Relaxed structures from a DFT study of HfCp2Cl2 adsorbed on Si(100)-(2×1), with one H on each dimer atom

They can include metastable forms and reference structures, such as a clean host or a free molecule. Learned potentials proposed many of the starting structures, and made any amorphous part.

A slab (C10Cl2H34HfSi56), relaxed in r2SCAN+rVV10 with the first 32 atoms held:
103
Lattice="10.8715 0 0 0 10.8715 0 0 0 31" pbc="T T F"
H 0.806 0.806 5.006
H 6.239 0.804 5
H 1.912 1.912 5.006
H 7.35 1.914 5
H 3.524 3.524 5.006
H 8.957 3.522 5
H 4.63 4.63 5.006
H 10.068 4.632 5
H 0.804 6.239 5
H 6.242 6.242 5.006
H 7.348 7.348 5.006
H 1.914 7.35 5
H 3.522 8.957 5
H 8.959 8.959 5.006
H 4.632 10.068 5
H 10.066 10.066 5.006
Si 0 0 5.928
Si 5.436 0 5.928
Si 2.718 2.718 5.928
Si 8.154 2.718 5.928
Si 0 5.436 5.928
Si 5.436 5.436 5.928
Si 2.718 8.154 5.928
Si 8.154 8.154 5.928
Si 4.077 1.359 7.287
Si 9.513 1.359 7.287
Si 1.359 4.077 7.287
Si 6.795 4.077 7.287
Si 4.077 6.795 7.287
Si 9.513 6.795 7.287
Si 1.359 9.513 7.287
Si 6.795 9.513 7.287
Si 8.132 0.023 8.642
Si 5.459 2.696 8.643
Si 10.85 2.739 8.644
Si 8.176 5.413 8.644
Si 2.695 5.462 8.642
Si 0.025 8.131 8.644
Si 5.411 8.178 8.644
Si 2.741 10.847 8.646
Si 1.358 1.356 9.921
Si 4.079 4.083 9.913
Si 6.791 6.795 9.918
Si 9.515 9.514 9.917
Si 6.794 1.356 10.08
Si 9.515 4.077 10.082
Si 1.366 6.801 10.085
Si 4.074 9.509 10.089
Si 2.719 2.725 11.224
Si 5.43 5.442 11.238
Si 8.153 8.156 11.227
Si 0.003 10.865 11.242
Si 8.153 2.715 11.477
Si 0.007 5.441 11.476
Si 2.721 8.153 11.503
Si 5.437 10.868 11.483
Si 9.582 1.282 12.722
Si 4.005 1.444 12.71
Si 1.442 4.012 12.717
Si 6.721 4.151 12.714
Si 4.155 6.718 12.749
Si 9.441 6.873 12.71
Si 6.872 9.432 12.726
Si 1.282 9.585 12.748
Si 2.201 0.537 13.916
Si 0.497 2.229 13.924
Si 4.935 3.225 13.935
Si 7.665 5.931 13.929
Si 5.967 7.629 13.945
Si 10.352 8.655 13.95
Si 8.656 10.365 13.947
Si 3.227 4.922 13.959
H 2.575 0.223 15.32
H 0.135 2.594 15.329
H 5.328 2.839 15.324
H 8.047 5.554 15.323
H 10.694 8.254 15.344
H 8.276 10.742 15.343
H 2.844 5.266 15.358
H 5.637 7.983 15.351
H 4.973 10.297 15.756
Cl 2.811 8.27 16.204
H 0.519 10.36 16.493
C 4.984 10.502 16.815
H 3.853 1.538 16.955
C 4.368 0.73 17.45
C 0.764 10.354 17.544
H 6.059 8.741 17.65
C 5.56 9.684 17.811
H 1.601 1.514 17.868
H 0.205 8.289 18.162
Hf 3.074 9.604 18.193
C 1.354 0.541 18.262
C 0.589 9.261 18.428
C 4.588 0.605 18.848
C 5.327 10.296 19.066
C 1.548 0.103 19.601
H 4.261 1.301 19.604
Cl 3.54 7.778 19.679
C 1.053 9.655 19.7
H 5.624 9.901 20.024
H 1.962 0.687 20.408
H 1.082 9.036 20.581

A slab (C10Cl2H34HfSi56), relaxed in r2SCAN+rVV10 with the first 32 atoms held:
103
Lattice="10.8715 0 0 0 10.8715 0 0 0 31" pbc="T T F"
H 0.806 0.806 5.006
H 6.239 0.804 5
H 1.912 1.912 5.006
H 7.35 1.914 5
H 3.524 3.524 5.006
H 8.957 3.522 5
H 4.63 4.63 5.006
H 10.068 4.632 5
H 0.804 6.239 5
H 6.242 6.242 5.006
H 7.348 7.348 5.006
H 1.914 7.35 5
H 3.522 8.957 5
H 8.959 8.959 5.006
H 4.632 10.068 5
H 10.066 10.066 5.006
Si 0 0 5.928
Si 5.436 0 5.928
Si 2.718 2.718 5.928
Si 8.154 2.718 5.928
Si 0 5.436 5.928
Si 5.436 5.436 5.928
Si 2.718 8.154 5.928
Si 8.154 8.154 5.928
Si 4.077 1.359 7.287
Si 9.513 1.359 7.287
Si 1.359 4.077 7.287
Si 6.795 4.077 7.287
Si 4.077 6.795 7.287
Si 9.513 6.795 7.287
Si 1.359 9.513 7.287
Si 6.795 9.513 7.287
Si 8.128 0.023 8.642
Si 5.459 2.693 8.643
Si 10.851 2.74 8.644
Si 8.177 5.414 8.644
Si 2.696 5.458 8.642
Si 0.024 8.131 8.643
Si 5.413 8.179 8.644
Si 2.743 10.848 8.646
Si 1.363 1.36 9.921
Si 4.076 4.074 9.916
Si 6.795 6.798 9.918
Si 9.509 9.511 9.914
Si 6.789 1.352 10.085
Si 9.513 4.075 10.082
Si 1.363 6.797 10.08
Si 4.081 9.516 10.089
Si 10.867 -0.001 11.226
Si 2.726 2.716 11.241
Si 5.435 5.435 11.227
Si 8.15 8.16 11.238
Si 8.149 2.711 11.476
Si 0.005 5.437 11.476
Si 2.723 8.153 11.484
Si 5.437 10.868 11.503
Si 9.579 1.276 12.717
Si 4.005 1.437 12.747
Si 1.437 4.009 12.721
Si 6.718 4.147 12.711
Si 4.159 6.717 12.726
Si 9.442 6.868 12.713
Si 6.874 9.434 12.749
Si 1.277 9.586 12.714
Si 2.182 0.521 13.92
Si 0.489 2.223 13.924
Si 3.225 4.934 13.947
Si 7.662 5.923 13.926
Si 5.965 7.62 13.941
Si 10.366 8.654 13.937
Si 4.934 3.237 13.951
Si 8.669 10.363 13.959
H 2.499 0.158 15.326
H 0.124 2.587 15.328
H 5.331 2.893 15.347
H 2.847 5.314 15.343
H 8.039 5.543 15.321
H 5.616 7.947 15.349
H 10.75 8.261 15.326
H 8.326 10.745 15.358
H 3.299 8.606 15.704
Cl 5.331 10.751 16.174
H 3.261 2.17 16.62
C 3.102 8.568 16.765
H 1.224 9.741 16.953
C 2.022 9.192 17.426
H 4.843 7.428 17.553
C 3.31 1.886 17.66
C 3.914 7.945 17.736
H 1.284 1.06 18.045
H 5.408 2.398 18.206
Hf 4.055 10.416 18.189
C 2.277 1.283 18.404
C 4.443 2.015 18.501
C 2.152 8.927 18.816
C 3.317 8.156 19.003
H 1.469 9.248 19.587
Cl 5.914 9.85 19.599
C 2.772 1.031 19.712
C 4.101 1.508 19.77
H 3.713 7.821 19.948
H 2.222 0.59 20.529
H 4.759 1.438 20.62

A slab (C10Cl2H34HfSi56), relaxed in r2SCAN+rVV10 with the first 32 atoms held:
103
Lattice="10.8715 0 0 0 10.8715 0 0 0 31" pbc="T T F"
H 0.806 0.806 5.006
H 6.239 0.804 5
H 1.912 1.912 5.006
H 7.35 1.914 5
H 3.524 3.524 5.006
H 8.957 3.522 5
H 4.63 4.63 5.006
H 10.068 4.632 5
H 0.804 6.239 5
H 6.242 6.242 5.006
H 7.348 7.348 5.006
H 1.914 7.35 5
H 3.522 8.957 5
H 8.959 8.959 5.006
H 4.632 10.068 5
H 10.066 10.066 5.006
Si 0 0 5.928
Si 5.436 0 5.928
Si 2.718 2.718 5.928
Si 8.154 2.718 5.928
Si 0 5.436 5.928
Si 5.436 5.436 5.928
Si 2.718 8.154 5.928
Si 8.154 8.154 5.928
Si 4.077 1.359 7.287
Si 9.513 1.359 7.287
Si 1.359 4.077 7.287
Si 6.795 4.077 7.287
Si 4.077 6.795 7.287
Si 9.513 6.795 7.287
Si 1.359 9.513 7.287
Si 6.795 9.513 7.287
Si 8.133 0.024 8.644
Si 5.459 2.697 8.643
Si 10.849 2.739 8.644
Si 8.175 5.413 8.643
Si 2.696 5.461 8.645
Si 0.028 8.131 8.643
Si 5.41 8.176 8.645
Si 2.741 10.845 8.643
Si 1.358 1.353 9.916
Si 4.08 4.081 9.919
Si 6.79 6.791 9.918
Si 9.521 9.515 9.915
Si 6.794 1.36 10.08
Si 9.513 4.079 10.081
Si 1.367 6.801 10.087
Si 4.07 9.506 10.087
Si 2.72 2.714 11.221
Si 5.43 5.441 11.248
Si 8.16 8.152 11.216
Si 0.006 10.867 11.245
Si 8.152 2.721 11.48
Si 0.005 5.44 11.475
Si 2.719 8.153 11.51
Si 5.431 10.87 11.473
Si 9.585 1.288 12.721
Si 4.001 1.435 12.715
Si 1.441 4.003 12.705
Si 6.721 4.151 12.729
Si 9.439 6.872 12.713
Si 6.872 9.434 12.696
Si 4.152 6.717 12.76
Si 1.283 9.591 12.758
Si 2.207 0.532 13.948
Si 0.502 2.228 13.929
Si 4.934 3.212 13.942
Si 3.227 4.903 13.947
Si 7.662 5.939 13.938
Si 5.972 7.646 13.929
Si 10.341 8.665 13.945
Si 8.644 10.369 13.927
H 0.13 2.616 15.325
H 5.305 2.82 15.336
H 2.815 5.215 15.34
H 8.051 5.574 15.334
H 5.662 8.066 15.319
H 8.252 10.736 15.324
H 2.586 0.217 15.357
H 10.659 8.284 15.352
Cl 2.733 8.155 15.916
H 4.855 10.094 16.561
H 1.554 5.291 17.321
Cl 5.118 5.804 17.373
H 6.659 8.359 17.502
C 4.899 9.707 17.567
H 0.482 7.693 17.81
Hf 3.637 7.567 18.054
C 5.848 8.797 18.062
C 1.742 5.901 18.191
C 1.177 7.172 18.45
H 3.106 10.627 18.519
C 3.963 9.975 18.598
C 2.626 5.593 19.248
H 3.232 4.705 19.325
C 5.512 8.497 19.408
C 1.732 7.664 19.648
C 4.366 9.251 19.745
C 2.639 6.685 20.143
H 6.043 7.816 20.055
H 1.502 8.612 20.109
H 3.872 9.257 20.704
H 3.221 6.755 21.049

A slab (C10Cl2H34HfSi56), relaxed in r2SCAN+rVV10 with the first 32 atoms held:
103
Lattice="10.8715 0 0 0 10.8715 0 0 0 31" pbc="T T F"
H 0.806 0.806 5.006
H 6.239 0.804 5
H 1.912 1.912 5.006
H 7.35 1.914 5
H 3.524 3.524 5.006
H 8.957 3.522 5
H 4.63 4.63 5.006
H 10.068 4.632 5
H 0.804 6.239 5
H 6.242 6.242 5.006
H 7.348 7.348 5.006
H 1.914 7.35 5
H 3.522 8.957 5
H 8.959 8.959 5.006
H 4.632 10.068 5
H 10.066 10.066 5.006
Si 0 0 5.928
Si 5.436 0 5.928
Si 2.718 2.718 5.928
Si 8.154 2.718 5.928
Si 0 5.436 5.928
Si 5.436 5.436 5.928
Si 2.718 8.154 5.928
Si 8.154 8.154 5.928
Si 4.077 1.359 7.287
Si 9.513 1.359 7.287
Si 1.359 4.077 7.287
Si 6.795 4.077 7.287
Si 4.077 6.795 7.287
Si 9.513 6.795 7.287
Si 1.359 9.513 7.287
Si 6.795 9.513 7.287
Si 8.131 0.022 8.643
Si 5.457 2.696 8.642
Si 10.849 2.744 8.645
Si 8.179 5.414 8.645
Si 2.692 5.458 8.644
Si 0.023 8.127 8.642
Si 5.414 8.177 8.644
Si 2.741 10.85 8.644
Si 1.362 1.365 9.919
Si 4.073 4.075 9.916
Si 6.798 6.796 9.919
Si 9.511 9.506 9.913
Si 6.796 1.362 10.079
Si 9.519 4.084 10.088
Si 1.351 6.787 10.086
Si 4.074 9.511 10.082
Si 2.715 2.725 11.244
Si 5.433 5.435 11.225
Si 8.159 8.15 11.242
Si 0 10.867 11.218
Si 5.435 0.004 11.475
Si 8.156 2.724 11.476
Si 0 5.435 11.51
Si 2.712 8.146 11.476
Si 9.593 1.284 12.703
Si 4.007 1.433 12.722
Si 6.716 4.154 12.716
Si 4.143 6.71 12.715
Si 6.866 9.445 12.717
Si 1.281 9.585 12.709
Si 1.44 4.001 12.757
Si 9.434 6.874 12.755
Si 2.223 0.487 13.93
Si 0.521 2.178 13.927
Si 4.94 3.218 13.943
Si 7.614 5.958 13.938
Si 5.92 7.66 13.925
Si 10.359 8.686 13.944
Si 8.655 10.382 13.929
Si 3.244 4.922 13.962
H 2.588 0.104 15.327
H 0.135 2.482 15.327
H 5.333 2.84 15.335
H 7.92 5.589 15.349
H 5.543 8.032 15.324
H 10.745 8.368 15.349
H 8.284 10.771 15.326
H 2.922 5.31 15.364
Cl 10.803 5.394 15.821
H 8.741 3.26 16.025
C 8.884 3.237 17.094
H 10.212 1.484 17.376
H 10.846 7.662 17.719
C 9.656 2.302 17.804
Cl 1.859 3.045 17.798
H 7.755 5.034 17.775
H 2.399 6.539 17.861
C 8.377 4.186 18.018
Hf 10.852 4.516 18.049
C 0.307 6.977 18.482
C 1.591 6.388 18.56
C 9.63 2.662 19.177
C 8.814 3.807 19.309
C 10.393 6.459 19.531
C 1.609 5.528 19.68
H 9.364 6.711 19.735
H 10.139 2.143 19.976
H 2.437 4.912 19.989
H 8.58 4.315 20.231
C 0.33 5.553 20.275
H 0.026 4.996 21.148
